Relaxed surfaces of PtAgMn2 (P4/mmm)

Miller indices refer to the conventional cell with roughly a = 2.8 Å, c = 7.7 Å. A slab's termination, or an adsorbate's site, needn't be the most stable one. Unless it was free, the lattice is the bulk crystal's, which may come from another functional.

A (001) slab (2 Ag, 4 Mn and 2 Pt atoms), relaxed in RPBE with the first 4 atoms held:
8
Lattice="4.012 0 0 0 4.012 0 0 0 20.2174" pbc="T T F"
Mn 2.006 0 5.952
Mn 0 2.006 5.952
Pt 0 0 7.799
Pt 2.006 2.006 7.799
Mn 2.006 0 9.65
Mn 0 2.006 9.65
Ag 0 0 11.742
Ag 2.006 2.006 11.742

A (001) slab with H added as an adsorbate (4 Ag, 1 H, 8 Mn and 4 Pt atoms), relaxed in RPBE with the first 8 atoms held:
17
Lattice="4.012 4.012 0 -4.012 4.012 0 0 0 20.2174" pbc="T T F"
Ag 0 0 5.98
Ag -2.006 2.006 5.98
Ag 2.006 2.006 5.98
Ag 0 4.012 5.98
Mn 0 2.006 8.069
Mn -2.006 4.012 8.069
Mn 2.006 4.012 8.069
Mn 0 6.018 8.069
Pt 2.004 2.008 9.887
Pt 0.002 4.01 9.887
Pt -2.017 2.017 9.958
Pt -4.001 4.001 9.958
Mn 0.003 2.009 11.738
Mn 2.003 4.009 11.738
Mn -1.96 4.059 11.79
Mn -0.046 5.972 11.79
H -1.003 5.015 12.975

A (001) slab with H added as an adsorbate (4 Ag, 1 H, 8 Mn and 4 Pt atoms, net moment 0.1 μB), relaxed in RPBE with the first 8 atoms held:
17
Lattice="4.012 4.012 0 -4.012 4.012 0 0 0 20.2174" pbc="T T F"
Ag 0 0 5.98
Ag -2.006 2.006 5.98
Ag 2.006 2.006 5.98
Ag 0 4.012 5.98
Mn 0 2.006 8.069
Mn -2.006 4.012 8.069
Mn 2.006 4.012 8.069
Mn 0 6.018 8.069
Pt 2.006 2.012 9.829
Pt -0.002 4.009 9.934
Pt 0.002 8.021 9.934
Pt -2.006 2.017 9.976
Mn 0.108 1.982 11.788
Mn -2.006 4.003 11.777
Mn 2.006 4.032 11.756
Mn -0.108 5.994 11.788
H -2.006 5.502 12.782

A (001) slab with N added as an adsorbate (4 Ag, 8 Mn, 1 N and 4 Pt atoms), relaxed in RPBE with the first 8 atoms held:
17
Lattice="4.012 4.012 0 -4.012 4.012 0 0 0 20.2174" pbc="T T F"
Ag 0 0 5.98
Ag -2.006 2.006 5.98
Ag 2.006 2.006 5.98
Ag 0 4.012 5.98
Mn 0 2.006 8.069
Mn -2.006 4.012 8.069
Mn 2.006 4.012 8.069
Mn 0 6.018 8.069
Pt 0 0 9.758
Pt -2.006 2.006 9.921
Pt 2.006 2.006 9.921
Pt 0 4.012 10.054
Mn 0 1.932 11.788
Mn -2.08 4.012 11.788
Mn 2.08 4.012 11.788
Mn 0 6.092 11.788
N 0 0 12.332

A (001) slab (4 Ag, 8 Mn and 4 Pt atoms), relaxed in RPBE with the first 8 atoms held:
16
Lattice="4.012 4.012 0 -4.012 4.012 0 0 0 20.2174" pbc="T T F"
Ag 0 0 5.98
Ag -2.006 2.006 5.98
Ag 2.006 2.006 5.98
Ag 0 4.012 5.98
Mn 0 2.006 8.069
Mn -2.006 4.012 8.069
Mn 2.006 4.012 8.069
Mn 0 6.018 8.069
Pt 0 0 9.921
Pt -2.006 2.006 9.926
Pt 2.006 2.006 9.926
Pt 0 4.012 9.929
Mn 0 2.004 11.767
Mn -2.008 4.012 11.767
Mn 2.008 4.012 11.767
Mn 0 6.02 11.767
